Relaxed surfaces of RuIr2 (P63/mmc)

Miller indices refer to the conventional cell with roughly a = 2.7 Å, c = 13.0 Å. A slab's termination, or an adsorbate's site, needn't be the most stable one. Unless it was free, the lattice is the bulk crystal's, which may come from another functional.

A (10-13) slab (20 Ir and 10 Ru atoms), relaxed in r2SCAN:
30
Lattice="2.7234 0 0 1.3617 14.86 0 0 0 23.0937" pbc="T T F"
Ir 2.723 4.045 7.319
Ru 1.362 9.001 7.322
Ir 2.723 13.973 7.323
Ru 2.723 1.332 7.599
Ir 1.362 6.306 7.583
Ir 2.723 11.227 7.592
Ir 1.362 2.899 9.282
Ru 2.723 7.876 9.253
Ir 1.362 12.855 9.309
Ru 1.362 0.269 9.613
Ir 1.362 10.131 9.625
Ir 2.723 5.263 9.677
Ir 2.723 1.748 11.342
Ru 1.362 6.744 11.36
Ir 2.723 11.719 11.391
Ir 2.723 9.016 11.703
Ru 1.362 13.992 11.734
Ir 1.362 4.128 11.752
Ir 1.362 0.613 13.417
Ru 2.723 5.607 13.48
Ir 1.362 10.604 13.469
Ir 2.723 2.977 13.811
Ir 1.362 7.881 13.784
Ru 2.723 12.86 13.841
Ru 1.362 4.543 15.494
Ir 2.723 9.508 15.502
Ir 1.362 14.43 15.511
Ir 1.362 1.83 15.775
Ir 2.723 6.763 15.771
Ru 1.362 11.734 15.772

A (0001) slab (4 Ir and 2 Ru atoms), relaxed in r2SCAN:
6
Lattice="2.7234 0 0 -1.3617 2.3586 0 0 0 25.2424" pbc="T T F"
Ir 1.362 0.786 7.249
Ru 0 1.572 9.363
Ir 1.362 0.786 11.502
Ir 0 1.572 13.74
Ru 1.362 0.786 15.88
Ir 0 1.572 17.993

A (10-10) slab (20 Ir and 10 Ru atoms), relaxed in r2SCAN:
30
Lattice="2.7234 0 0 0 13.0673 0 0 0 24.6404" pbc="T T F"
Ru 1.362 3.267 7.348
Ir 1.362 7.65 7.364
Ir 1.362 11.951 7.364
Ir 0 1.105 7.934
Ir 0 5.429 7.934
Ru 0 9.801 7.993
Ru 0 3.267 9.52
Ir 0 7.651 9.616
Ir 0 11.95 9.616
Ir 1.362 1.131 10.325
Ir 1.362 5.403 10.325
Ru 1.362 9.801 10.337
Ru 1.362 3.267 11.929
Ir 1.362 7.658 11.95
Ir 1.362 11.943 11.95
Ir 0 1.125 12.691
Ir 0 5.409 12.691
Ru 0 9.801 12.712
Ru 0 3.267 14.303
Ir 0 7.665 14.315
Ir 0 11.936 14.315
Ir 1.362 1.117 15.025
Ir 1.362 5.416 15.025
Ru 1.362 9.801 15.121
Ru 1.362 3.267 16.648
Ir 1.362 7.639 16.707
Ir 1.362 11.962 16.707
Ir 0 1.116 17.277
Ir 0 5.418 17.277
Ru 0 9.801 17.293

A (10-14) slab (24 Ir and 12 Ru atoms), relaxed in r2SCAN:
36
Lattice="2.7234 0 0 0 16.1171 0 0 0 25.8543" pbc="T T F"
Ir 0 0.006 7.321
Ru 1.362 2.151 7.888
Ir 1.362 4.874 7.933
Ir 0 7.078 8.483
Ru 0 9.79 8.575
Ir 1.362 11.965 9.09
Ir 1.362 14.691 9.091
Ru 0 0.822 9.715
Ir 0 3.48 9.729
Ru 1.362 8.43 10.336
Ir 1.362 5.782 10.427
Ir 0 10.616 10.998
Ir 0 13.367 10.988
Ir 1.362 2.076 11.63
Ru 1.362 15.536 11.657
Ir 0 4.379 12.314
Ru 0 7.033 12.305
Ir 1.362 9.243 12.903
Ir 1.362 11.947 12.952
Ir 0 0.694 13.54
Ru 0 14.157 13.549
Ir 1.362 2.996 14.224
Ru 1.362 5.653 14.197
Ir 0 7.822 14.866
Ir 0 10.574 14.856
Ir 1.362 15.407 15.427
Ru 1.362 12.759 15.518
Ir 0 1.593 16.126
Ru 0 4.25 16.139
Ir 1.362 6.499 16.764
Ir 1.362 9.224 16.764
Ru 0 11.399 17.279
Ir 0 14.111 17.371
Ir 1.362 0.198 17.921
Ru 1.362 2.921 17.966
Ir 0 5.066 18.533

A (30-31) slab (56 Ir and 28 Ru atoms), relaxed in r2SCAN:
84
Lattice="2.7234 0 0 1.3617 39.2729 0 0 0 25.7991" pbc="T T F"
Ru 1.361 3.131 7.434
Ir 1.361 7.509 7.687
Ir 1.362 11.82 7.896
Ir 2.723 0.988 8.039
Ir 2.722 5.268 8.133
Ru 1.361 16.21 8.099
Ir 1.362 20.608 8.331
Ru 2.723 9.639 8.417
Ir 2.722 14.016 8.574
Ir 1.362 24.931 8.585
Ir 2.723 18.347 8.788
Ru 1.361 29.307 8.885
Ru 2.723 22.731 9.067
Ir 1.362 33.664 9.204
Ir 2.724 27.114 9.313
Ir 1.361 37.928 9.422
Ru 2.722 3.032 9.617
Ir 2.723 31.427 9.616
Ir 2.723 7.415 9.935
Ru 2.722 35.792 9.968
Ir 2.722 11.708 10.144
Ir 1.361 0.851 10.302
Ru 2.723 16.098 10.261
Ir 1.36 5.12 10.526
Ir 2.723 20.482 10.572
Ru 1.361 9.525 10.759
Ir 2.723 24.785 10.822
Ir 1.362 13.92 10.963
Ru 2.723 29.173 11.061
Ir 1.362 18.194 11.17
Ru 1.362 22.591 11.41
Ir 2.723 33.538 11.467
Ir 1.362 26.99 11.72
Ir 2.723 37.824 11.752
Ru 1.362 2.919 12.028
Ir 1.362 31.234 12.025
Ir 1.361 7.297 12.262
Ru 1.361 35.642 12.31
Ir 1.361 11.582 12.477
Ir 2.722 0.741 12.662
Ru 1.363 15.982 12.668
Ir 2.723 5.018 12.894
Ir 1.362 20.361 12.905
Ru 2.723 9.398 13.131
Ir 1.363 24.638 13.137
Ir 2.724 13.798 13.322
Ir 2.724 18.083 13.538
Ru 1.362 29.01 13.489
Ru 2.723 22.46 13.772
Ir 1.362 33.418 13.775
Ir 2.724 26.828 14.047
Ir 1.362 37.662 14.079
Ir 2.723 31.115 14.332
Ru 2.723 2.788 14.389
Ir 2.723 7.186 14.629
Ru 2.724 35.479 14.738
Ir 2.723 11.459 14.836
Ir 1.362 0.594 14.977
Ru 2.724 15.854 15.04
Ir 1.362 4.897 15.227
Ir 2.725 20.26 15.273
Ru 1.362 9.282 15.538
Ir 2.724 24.528 15.497
Ir 1.363 13.671 15.656
Ru 2.724 28.86 15.831
Ir 1.362 17.964 15.865
Ru 1.363 22.348 16.182
Ir 2.724 33.225 16.183
Ir 1.362 26.724 16.378
Ir 2.723 37.538 16.487
Ir 1.362 30.988 16.595
Ru 1.362 2.648 16.732
Ru 1.362 35.345 16.915
Ir 1.362 7.032 17.011
Ir 2.723 0.448 17.215
Ir 1.363 11.363 17.225
Ru 1.362 15.74 17.383
Ir 2.723 4.772 17.468
Ru 2.724 9.169 17.7
Ir 1.363 20.111 17.666
Ir 1.362 24.391 17.76
Ir 2.723 13.559 17.903
Ir 2.724 17.871 18.112
Ru 2.724 22.248 18.365

A (10-12) slab (40 Ir and 20 Ru atoms), relaxed in r2SCAN:
60
Lattice="2.7234 0 0 0 27.7854 0 0 0 25.535" pbc="T T F"
Ir 0 4.527 7.361
Ir 1.362 6.809 7.371
Ru 0 1.928 8.031
Ir 1.362 13.575 8.062
Ru 0 15.813 8.074
Ir 1.362 27.501 8.074
Ru 0 8.684 8.658
Ir 1.362 10.911 8.739
Ir 1.362 24.844 8.724
Ru 0 22.611 8.773
Ir 1.362 17.705 9.332
Ir 0 19.982 9.424
Ir 1.362 3.722 9.468
Ir 0 6.116 9.512
Ru 1.362 15.11 10.139
Ru 1.362 1.197 10.191
Ir 0 12.805 10.187
Ir 0 26.699 10.204
Ru 1.362 21.782 10.849
Ru 1.362 7.881 10.897
Ir 0 10.176 10.911
Ir 0 24.061 10.892
Ir 0 16.856 11.591
Ir 1.362 19.252 11.631
Ir 0 2.92 11.703
Ir 1.362 5.314 11.727
Ru 0 0.385 12.444
Ir 1.362 12.012 12.42
Ru 0 14.292 12.415
Ir 1.362 25.887 12.419
Ru 0 7.086 13.12
Ir 1.362 9.367 13.115
Ru 0 20.994 13.091
Ir 1.362 23.277 13.116
Ir 1.362 16.065 13.808
Ir 0 18.459 13.832
Ir 1.362 2.127 13.904
Ir 0 4.523 13.944
Ir 0 11.203 14.624
Ru 1.362 13.498 14.638
Ir 0 25.103 14.643
Ru 1.362 27.382 14.686
Ir 0 8.574 15.348
Ru 1.362 20.182 15.344
Ir 0 22.465 15.331
Ru 1.362 6.268 15.396
Ir 0 15.263 16.023
Ir 0 1.397 16.111
Ir 1.362 17.657 16.067
Ir 1.362 3.674 16.203
Ir 1.362 10.468 16.796
Ir 1.362 24.321 16.811
Ru 0 26.553 16.762
Ru 0 12.695 16.877
Ru 0 5.566 17.461
Ir 1.362 7.804 17.473
Ru 0 19.451 17.504
Ir 1.362 21.663 17.461
Ir 1.362 14.569 18.164
Ir 0 16.851 18.174

A (10-12) slab (20 Ir and 10 Ru atoms), relaxed in r2SCAN with the first 10 atoms held:
30
Lattice="2.7234 0 0 0 13.8927 0 0 0 24.7841" pbc="T T F"
Ir 1.362 3.755 10.896
Ir 0 6.134 10.919
Ru 1.362 1.204 11.647
Ir 0 12.813 11.658
Ru 1.362 7.884 12.386
Ir 0 10.167 12.375
Ir 0 2.954 13.114
Ir 1.362 5.333 13.137
Ru 0 0.403 13.865
Ir 1.362 12.012 13.877
Ir 0 0.487 7.308
Ru 1.362 2.729 7.341
Ir 0 11.726 7.983
Ru 1.362 9.498 8.055
Ir 0 4.6 8.611
Ir 1.362 6.87 8.714
Ru 0 2.02 9.4
Ir 1.362 13.609 9.433
Ru 0 8.67 10.126
Ir 1.362 10.963 10.159
Ru 0 7.078 14.629
Ir 1.362 9.378 14.602
Ir 1.362 2.147 15.297
Ir 0 4.551 15.372
Ir 0 11.256 16.049
Ru 1.362 13.484 16.133
Ir 0 8.573 16.73
Ru 1.362 6.357 16.794
Ir 0 1.454 17.435
Ir 1.362 3.739 17.468

A (20-23) slab (36 Ir and 18 Ru atoms), relaxed in r2SCAN with the first 24 atoms held:
54
Lattice="2.7234 0 0 1.3617 27.0756 0 0 0 24.8544" pbc="T T F"
Ir 2.723 6.568 10.634
Ru 1.362 15.561 10.625
Ir 2.723 24.554 10.616
Ir 1.362 4.196 10.806
Ir 2.723 13.286 10.823
Ru 1.362 22.279 10.815
Ru 1.362 1.715 11.763
Ir 2.723 10.708 11.754
Ir 1.362 19.798 11.772
Ir 2.723 17.425 11.944
Ru 1.362 8.433 11.953
Ir 1.362 26.515 11.962
Ir 1.362 5.952 12.91
Ru 2.723 14.945 12.901
Ir 1.362 23.938 12.893
Ir 2.723 3.58 13.082
Ir 1.362 12.669 13.1
Ru 2.723 21.662 13.091
Ru 2.723 1.099 14.04
Ir 1.362 10.092 14.031
Ir 2.723 19.182 14.049
Ru 2.723 7.816 14.23
Ir 1.362 16.809 14.221
Ir 2.723 25.899 14.238
Ru 1.362 2.869 7.346
Ir 2.723 0.631 7.497
Ir 1.362 25.124 8.385
Ir 2.723 4.817 8.454
Ir 1.362 7.111 8.477
Ru 2.723 16.131 8.476
Ir 1.362 13.911 8.642
Ru 2.723 22.912 8.655
Ru 2.723 2.333 9.458
Ir 1.362 11.304 9.514
Ir 2.723 20.366 9.522
Ru 2.723 9.081 9.634
Ir 1.362 18.091 9.599
Ir 1.362 0.049 9.678
Ir 2.723 5.357 15.198
Ru 1.362 14.294 15.22
Ir 2.723 23.334 15.174
Ir 1.362 2.956 15.323
Ir 2.723 12.059 15.341
Ru 1.362 21.041 15.387
Ir 2.723 9.453 16.226
Ru 1.362 0.479 16.367
Ir 2.723 16.261 16.382
Ir 1.362 18.554 16.401
Ru 1.362 7.259 16.479
Ir 1.362 25.336 16.465
Ir 1.362 22.735 17.35
Ir 1.362 4.717 17.355
Ir 2.723 2.435 17.514
Ru 2.723 20.506 17.509

A (20-21) slab (36 Ir and 18 Ru atoms), relaxed in r2SCAN:
54
Lattice="2.7234 0 0 1.3617 26.2409 0 0 0 25.1863" pbc="T T F"
Ru 1.361 3.091 7.377
Ir 1.362 7.477 7.745
Ir 2.723 0.93 7.923
Ir 2.723 5.216 8.127
Ir 1.362 11.804 8.109
Ru 2.723 9.594 8.532
Ru 1.362 16.177 8.513
Ir 2.723 13.973 8.885
Ir 1.362 20.529 8.934
Ir 1.362 24.797 9.249
Ir 2.723 18.281 9.292
Ru 2.723 2.932 9.553
Ru 2.724 22.644 9.744
Ir 2.723 7.312 9.982
Ir 1.361 0.73 10.181
Ir 2.724 11.606 10.341
Ir 1.361 4.995 10.511
Ru 2.723 15.987 10.686
Ru 1.362 9.396 10.869
Ir 2.724 20.347 11.191
Ir 1.362 13.787 11.29
Ir 2.723 24.632 11.575
Ir 1.362 18.027 11.694
Ru 1.362 2.759 11.959
Ru 1.362 22.432 12.079
Ir 1.362 7.122 12.304
Ir 2.723 0.561 12.537
Ir 1.362 11.393 12.65
Ir 2.723 4.833 12.882
Ru 1.362 15.763 13.107
Ru 2.723 9.196 13.227
Ir 1.362 20.169 13.492
Ir 2.723 13.563 13.611
Ir 1.362 24.408 13.896
Ir 2.723 17.848 13.995
Ru 2.723 2.559 14.317
Ru 2.723 22.208 14.501
Ir 2.724 6.96 14.675
Ir 1.362 0.348 14.846
Ir 2.724 11.224 15.005
Ir 1.362 4.643 15.204
Ru 2.723 15.552 15.442
Ru 1.362 9.023 15.633
Ir 1.362 13.399 15.937
Ir 2.723 19.914 15.894
Ir 1.362 17.666 16.253
Ir 2.723 24.222 16.302
Ru 1.362 2.36 16.654
Ru 1.362 22.018 16.673
Ir 2.723 0.15 17.078
Ir 1.362 6.738 17.059
Ir 1.362 11.025 17.263
Ir 2.723 4.478 17.441
Ru 2.724 8.863 17.809

A (10-11) slab (20 Ir and 10 Ru atoms), relaxed in r2SCAN:
30
Lattice="2.7234 0 0 1.3617 13.2785 0 0 0 25.6384" pbc="T T F"
Ru 1.361 2.986 7.36
Ir 2.724 0.783 7.707
Ir 1.361 7.308 8.118
Ir 2.722 5.029 8.306
Ir 1.361 11.573 8.794
Ru 2.722 9.368 9.095
Ru 2.723 2.629 9.515
Ir 1.361 0.38 9.94
Ir 2.723 6.962 10.336
Ir 1.361 4.593 10.662
Ir 2.722 11.197 11.069
Ru 1.361 8.954 11.419
Ru 1.362 2.234 11.902
Ir 1.361 13.264 12.265
Ir 1.362 6.547 12.629
Ir 2.723 4.218 13.009
Ir 1.362 10.779 13.374
Ru 2.723 8.531 13.736
Ru 2.724 1.811 14.219
Ir 2.725 12.846 14.57
Ir 2.724 6.172 14.977
Ir 1.362 3.803 15.303
Ir 2.724 10.385 15.699
Ru 1.362 8.136 16.123
Ru 1.363 1.397 16.544
Ir 1.363 12.471 16.844
Ir 1.363 5.736 17.332
Ir 2.724 3.457 17.52
Ir 1.362 9.981 17.931
Ru 2.724 7.779 18.278

A (30-32) slab (56 Ir and 28 Ru atoms), relaxed in r2SCAN:
84
Lattice="2.7234 0 0 0 39.4848 0 0 0 26.1283" pbc="T T F"
Ru 1.362 3.064 7.367
Ir 0 0.885 7.842
Ir 1.362 7.426 7.884
Ru 0 29.288 8.144
Ir 0 5.157 8.193
Ir 1.362 11.738 8.376
Ir 1.362 27.113 8.627
Ir 0 33.654 8.639
Ru 0 9.517 8.734
Ru 1.362 16.097 8.907
Ir 1.362 31.39 8.956
Ir 0 37.95 9.07
Ir 0 13.884 9.212
Ir 1.362 20.438 9.448
Ru 0 2.83 9.539
Ru 1.362 35.768 9.495
Ir 0 18.179 9.742
Ir 1.362 24.699 9.884
Ir 1.362 0.615 10.093
Ir 0 7.191 10.115
Ru 0 22.53 10.317
Ru 1.362 29.067 10.317
Ir 1.362 4.858 10.572
Ir 0 11.472 10.601
Ir 0 26.845 10.876
Ir 1.362 33.443 10.872
Ru 1.362 9.247 11.065
Ru 0 15.843 11.07
Ir 0 31.102 11.334
Ir 1.362 37.712 11.364
Ir 1.362 13.624 11.611
Ir 0 20.188 11.698
Ru 0 35.496 11.84
Ru 1.362 2.581 11.947
Ir 1.362 17.852 12.135
Ir 0 24.464 12.203
Ir 0 0.362 12.439
Ir 1.362 6.924 12.43
Ru 1.362 22.248 12.642
Ru 0 28.822 12.714
Ir 0 4.622 12.939
Ir 1.362 11.189 12.903
Ir 1.362 26.605 13.225
Ir 0 33.172 13.189
Ru 0 8.972 13.414
Ru 1.362 15.546 13.486
Ir 1.362 30.871 13.698
Ir 0 37.433 13.689
Ir 0 13.33 13.925
Ir 1.362 19.942 13.994
Ru 1.362 35.213 14.181
Ru 0 2.299 14.288
Ir 0 17.606 14.43
Ir 1.362 24.17 14.518
Ir 1.362 0.082 14.765
Ir 0 6.692 14.795
Ru 0 21.952 15.058
Ru 1.362 28.547 15.064
Ir 1.362 4.351 15.256
Ir 0 10.949 15.252
Ir 0 26.322 15.528
Ir 1.362 32.936 15.557
Ru 1.362 8.727 15.812
Ru 0 15.264 15.812
Ir 0 30.603 16.014
Ir 1.362 37.18 16.035
Ir 1.362 13.095 16.245
Ir 0 19.615 16.386
Ru 1.362 2.026 16.634
Ru 0 34.964 16.59
Ir 1.362 17.356 16.681
Ir 0 23.91 16.916
Ir 0 39.329 17.058
Ir 1.362 6.404 17.172
Ru 1.362 21.697 17.222
Ru 0 28.278 17.394
Ir 0 4.14 17.489
Ir 1.362 10.682 17.502
Ir 1.362 26.056 17.753
Ir 0 32.637 17.935
Ru 0 8.506 17.984
Ir 1.362 30.368 18.245
Ir 0 36.909 18.287
Ru 1.362 34.73 18.761

A (20-23) slab (36 Ir and 18 Ru atoms), relaxed in r2SCAN:
54
Lattice="2.7234 0 0 1.3617 27.0756 0 0 0 23.7336" pbc="T T F"
Ru 2.723 2.25 7.346
Ir 1.362 11.273 7.349
Ir 2.723 20.312 7.342
Ir 1.362 0.029 7.503
Ru 2.723 9.049 7.547
Ir 1.362 18.04 7.51
Ir 2.723 6.473 8.402
Ru 1.362 15.493 8.394
Ir 2.723 24.49 8.399
Ir 1.362 4.228 8.467
Ir 2.723 13.296 8.473
Ru 1.362 22.286 8.485
Ru 1.362 1.71 9.467
Ir 2.723 10.679 9.526
Ir 1.362 19.801 9.533
Ru 1.362 8.38 9.653
Ir 2.723 17.406 9.675
Ir 1.362 26.49 9.677
Ru 2.723 14.944 10.61
Ir 1.362 5.949 10.694
Ir 1.362 23.938 10.656
Ir 2.723 3.566 10.798
Ir 1.362 12.661 10.826
Ru 2.723 21.665 10.792
Ru 2.723 1.09 11.768
Ir 1.362 10.08 11.768
Ir 2.723 19.199 11.791
Ir 1.362 16.792 11.942
Ru 2.723 7.825 11.966
Ir 2.723 25.911 11.965
Ir 2.723 5.349 12.935
Ru 1.362 14.326 12.942
Ir 2.723 23.33 12.907
Ir 1.362 2.966 13.04
Ir 2.723 12.052 13.078
Ru 1.362 21.046 13.124
Ru 1.362 0.535 14.081
Ir 2.723 9.5 14.057
Ir 1.362 18.585 14.059
Ir 2.723 16.189 14.201
Ir 1.362 25.312 14.208
Ru 1.362 7.205 14.266
Ru 2.723 13.705 15.248
Ir 2.723 2.442 15.332
Ir 1.362 4.688 15.266
Ir 1.362 11.501 15.334
Ru 2.723 20.497 15.339
Ir 1.362 22.695 15.261
Ir 1.362 8.886 16.23
Ir 2.723 17.95 16.224
Ru 1.362 26.942 16.187
Ru 2.723 6.665 16.387
Ir 1.362 15.678 16.391
Ir 2.723 24.718 16.385

A (31-41) slab (64 Ir and 32 Ru atoms), relaxed in r2SCAN:
96
Lattice="9.8195 0 0 2.6437 13.0837 0 0 0 25.1966" pbc="T T F"
Ir 11.228 7.585 7.473
Ir 11.262 11.94 7.675
Ru 8.668 3.212 7.824
Ru 2.973 9.697 7.849
Ir 0.262 1.03 8.073
Ir 8.677 7.591 8.064
Ir 10.113 5.32 8.24
Ir 8.723 11.843 8.264
Ru 6.131 3.17 8.417
Ru 10.212 9.685 8.427
Ir 7.465 1.005 8.587
Ir 6.093 7.521 8.63
Ir 7.507 5.328 8.797
Ir 6.118 11.815 8.835
Ru 3.46 3.134 9.006
Ir 3.454 7.47 9.103
Ru 7.535 9.673 9.093
Ir 4.882 0.962 9.227
Ir 4.884 5.286 9.43
Ir 3.493 11.804 9.352
Ru 0.816 3.117 9.591
Ru 4.851 9.626 9.671
Ir 2.233 0.93 9.809
Ir 10.582 7.471 9.922
Ir 2.249 5.241 10.058
Ir 10.586 11.746 10.124
Ru 7.905 3.082 10.239
Ru 2.282 9.606 10.326
Ir 9.436 0.918 10.58
Ir 7.898 7.452 10.573
Ir 9.422 5.178 10.81
Ir 7.911 11.735 10.77
Ru 5.273 3.044 10.858
Ru 9.397 9.57 11.053
Ir 5.274 7.433 11.161
Ir 6.775 0.883 11.251
Ir 5.277 11.712 11.356
Ru 2.643 3.01 11.497
Ir 6.771 5.146 11.464
Ru 6.778 9.544 11.685
Ir 2.65 7.396 11.808
Ir 4.144 0.853 11.856
Ir 2.648 11.668 12.03
Ir 4.143 5.133 12.059
Ru 9.841 2.977 12.21
Ru 4.143 9.525 12.297
Ir 1.508 0.82 12.516
Ir 9.82 7.364 12.474
Ir 1.51 5.098 12.722
Ir 9.823 11.642 12.68
Ru 7.188 2.938 12.899
Ru 11.308 9.486 12.987
Ir 7.187 7.33 13.137
Ir 8.682 0.794 13.166
Ir 7.186 11.609 13.341
Ir 8.68 5.066 13.389
Ru 4.553 2.918 13.512
Ir 4.559 7.316 13.732
Ru 8.687 9.452 13.7
Ir 6.053 0.75 13.841
Ir 4.555 11.579 13.946
Ir 6.057 5.029 14.035
Ru 1.933 2.892 14.144
Ru 6.057 9.418 14.339
Ir 3.419 0.727 14.427
Ir 1.908 7.284 14.387
Ir 3.432 5.011 14.624
Ir 11.713 11.544 14.616
Ru 9.048 2.856 14.871
Ru 3.425 9.38 14.958
Ir 0.744 0.717 15.073
Ir 9.081 7.222 15.139
Ir 10.567 4.991 15.274
Ir 9.097 11.533 15.388
Ru 6.479 2.836 15.526
Ru 10.515 9.345 15.605
Ir 7.837 0.659 15.845
Ir 6.447 7.177 15.766
Ir 6.448 11.5 15.97
Ru 3.795 2.789 16.103
Ir 7.876 4.992 16.094
Ru 7.87 9.328 16.191
Ir 5.212 0.647 16.361
Ir 3.823 7.134 16.399
Ir 5.238 4.942 16.566
Ir 3.865 11.457 16.609
Ru 1.118 2.777 16.769
Ru 5.199 9.293 16.78
Ir 2.607 0.62 16.932
Ir 11.037 7.142 16.956
Ir 2.654 4.871 17.133
Ir 11.068 11.432 17.123
Ru 8.357 2.765 17.348
Ru 2.662 9.251 17.373
Ir 9.887 0.522 17.522
Ir 9.922 4.878 17.724

A (31-40) slab (64 Ir and 32 Ru atoms), relaxed in r2SCAN:
96
Lattice="9.8195 0 0 0 13.0673 0 0 0 24.6683" pbc="T T F"
Ru 1.466 3.267 7.406
Ir 1.441 7.622 7.45
Ir 1.441 11.979 7.45
Ir 2.889 1.117 7.749
Ir 2.889 5.416 7.749
Ru 2.944 9.801 7.739
Ru 8.769 3.267 7.988
Ir 8.722 7.662 8.044
Ir 8.722 11.939 8.044
Ir 0.276 1.111 8.265
Ir 0.276 5.422 8.265
Ru 0.369 9.801 8.313
Ru 6.086 3.267 8.58
Ir 6.127 7.66 8.611
Ir 6.127 11.941 8.611
Ir 7.514 1.115 8.915
Ir 7.514 5.419 8.915
Ru 7.539 9.801 8.979
Ir 3.498 7.648 9.139
Ir 3.498 11.953 9.139
Ru 3.458 3.267 9.162
Ir 4.866 1.11 9.486
Ir 4.866 5.424 9.486
Ru 4.861 9.801 9.551
Ru 0.724 3.267 9.822
Ir 0.766 7.654 9.912
Ir 0.766 11.947 9.912
Ru 2.295 9.801 10.234
Ir 2.261 1.124 10.265
Ir 2.261 5.41 10.265
Ru 7.905 3.267 10.448
Ir 7.918 7.657 10.554
Ir 7.918 11.944 10.554
Ir 9.408 1.136 10.934
Ir 9.408 5.398 10.934
Ru 9.408 9.801 10.933
Ru 5.283 3.267 11.073
Ir 5.28 7.654 11.139
Ir 5.28 11.947 11.139
Ir 6.78 1.128 11.537
Ir 6.78 5.406 11.537
Ru 6.785 9.801 11.578
Ru 2.66 3.267 11.788
Ir 2.654 7.663 11.821
Ir 2.654 11.938 11.821
Ir 4.147 1.128 12.2
Ir 4.147 5.406 12.2
Ru 4.144 9.801 12.186
Ru 0.01 3.267 12.482
Ir 0.008 7.661 12.468
Ir 0.008 11.94 12.468
Ir 1.5 1.129 12.847
Ir 1.5 5.405 12.847
Ru 1.495 9.801 12.881
Ru 7.189 3.267 13.09
Ir 7.194 7.662 13.131
Ir 7.194 11.939 13.131
Ir 8.694 1.12 13.529
Ir 8.694 5.414 13.529
Ru 8.691 9.801 13.595
Ru 4.566 3.267 13.735
Ir 4.566 7.669 13.734
Ir 4.566 11.932 13.734
Ir 6.056 1.123 14.114
Ir 6.056 5.411 14.114
Ru 6.069 9.801 14.22
Ru 1.859 3.267 14.435
Ir 1.893 7.658 14.403
Ir 1.893 11.943 14.403
Ir 3.389 1.12 14.756
Ir 3.389 5.413 14.756
Ru 3.43 9.801 14.846
Ru 9.113 3.267 15.118
Ir 9.108 7.643 15.182
Ir 9.108 11.958 15.182
Ir 0.657 1.114 15.529
Ir 0.657 5.419 15.529
Ru 0.696 9.801 15.507
Ru 6.434 3.267 15.69
Ir 6.46 7.648 15.753
Ir 6.46 11.953 15.753
Ir 7.847 1.126 16.057
Ir 7.847 5.407 16.057
Ru 7.888 9.801 16.088
Ru 3.786 3.267 16.355
Ir 3.879 7.645 16.403
Ir 3.879 11.956 16.403
Ir 5.252 1.129 16.624
Ir 5.252 5.405 16.624
Ru 5.205 9.801 16.68
Ru 1.211 3.267 16.929
Ir 1.265 7.651 16.92
Ir 1.265 11.95 16.92
Ir 2.713 1.088 17.218
Ir 2.713 5.446 17.218
Ru 2.688 9.801 17.262

A (21-33) slab (48 Ir and 24 Ru atoms), relaxed in r2SCAN:
72
Lattice="7.2055 0 0 0.5147 13.3382 0 0 0 25.0323" pbc="T T F"
Ir 0.452 0.697 7.44
Ru 6.182 2.922 7.521
Ir 1.46 7.363 7.604
Ir 0.438 4.959 8.127
Ru 2.991 9.419 8.131
Ir 5.181 0.589 8.2
Ru 3.722 2.702 8.284
Ir 1.567 11.623 8.32
Ir 6.202 7.184 8.365
Ir 2.614 0.385 8.899
Ir 5.084 4.835 8.92
Ru 0.513 9.295 8.932
Ir 3.651 7.018 9.029
Ru 1.089 2.557 9.062
Ir 6.218 11.406 9.132
Ir 2.552 4.631 9.729
Ru 5.075 9.112 9.78
Ir 7.192 0.25 9.908
Ir 3.671 11.297 9.905
Ru 5.638 2.409 9.966
Ir 1.022 6.853 10.043
Ru 2.57 8.954 10.631
Ir 4.604 0.051 10.732
Ir 7.194 4.407 10.699
Ru 3.088 2.247 10.807
Ir 5.63 6.708 10.897
Ir 1.031 11.076 10.855
Ir 4.61 4.265 11.562
Ru 7.17 8.759 11.577
Ir 2.574 13.24 11.578
Ir 3.077 6.542 11.727
Ir 5.646 10.917 11.702
Ru 0.55 2.059 11.755
Ir 2.05 4.114 12.413
Ru 4.608 8.604 12.397
Ir 7.217 13.066 12.467
Ru 5.171 1.875 12.635
Ir 0.524 6.364 12.619
Ir 3.077 10.751 12.565
Ir 6.702 3.936 13.305
Ru 2.024 8.419 13.277
Ir 4.648 12.899 13.33
Ru 2.609 1.719 13.456
Ir 5.168 6.213 13.47
Ir 0.514 10.577 13.454
Ir 4.149 3.77 14.135
Ru 6.691 8.232 14.225
Ir 2.057 12.741 14.178
Ir 2.585 6.071 14.334
Ir 5.175 10.427 14.3
Ru 7.209 1.525 14.402
Ir 1.551 3.626 14.99
Ru 4.141 8.07 15.067
Ir 2.587 10.228 15.124
Ir 6.623 12.52 15.127
Ru 4.704 1.366 15.252
Ir 7.227 5.848 15.303
Ir 4.076 12.411 15.9
Ir 6.128 3.46 16.003
Ru 1.484 7.922 15.97
Ru 2.061 1.184 16.101
Ir 4.695 5.644 16.112
Ir 7.165 10.093 16.133
Ir 3.577 3.295 16.668
Ru 6.057 7.776 16.748
Ir 1.521 12.194 16.713
Ir 4.598 9.89 16.833
Ru 6.788 1.06 16.901
Ir 2.136 5.519 16.905
Ir 1.114 3.116 17.428
Ru 3.597 7.556 17.511
Ir 2.121 9.781 17.592
